Relaxed structures from a DFT study of a free-standing (110) film of 4 cation layers cut from rutile (P42/mnm) SnO2; at -2% biaxial strain, bare

They can include metastable forms, forms that only their symmetry keeps from distorting, and reference structures, such as a clean host or a free molecule. Many lattices were held, and may come from another functional. Learned potentials proposed many of the starting structures, and made any amorphous part.

A bulk crystal (SnO2), relaxed in r2SCAN+rVV10 with the lattice of the film's plane held:
{"group": "Cmmm", "cell": {"a": 6.58, "b": 6.768, "c": 3.137}, "sites": [["O", "4h", 0.1948, 0, 0.5], ["O", "4i", 0, 0.3043, 0], ["Sn", "2a", 0, 0, 0], ["Sn", "2c", 0, 0.5, 0.5]]}

A film (16 O and 8 Sn atoms), relaxed in r2SCAN+rVV10:
24
Lattice="3.1365 0 0 0 6.5802 0 0 0 27" pbc="T T F"
O 0.021 3.412 6.978
O 1.589 1.176 8.115
Sn 1.589 3.265 8.155
O 1.589 5.307 8.515
Sn 0.021 6.575 8.631
O 0.021 3.098 9.622
O 0.021 0.117 10.612
Sn 0.021 3.287 11.639
O 1.59 4.595 11.644
O 1.59 2.017 11.907
Sn 1.59 0.005 11.973
O 0.021 6.501 13.257
O 0.021 3.448 13.744
Sn 1.59 3.364 15.028
O 1.59 1.352 15.094
Sn 0.021 0.082 15.362
O 1.59 5.354 15.358
O 0.021 3.251 16.389
O 0.021 0.272 17.378
Sn 0.021 3.378 18.371
O 1.59 4.645 18.488
Sn 1.589 0.108 18.845
O 1.59 2.196 18.886
O 0.021 6.539 20.022
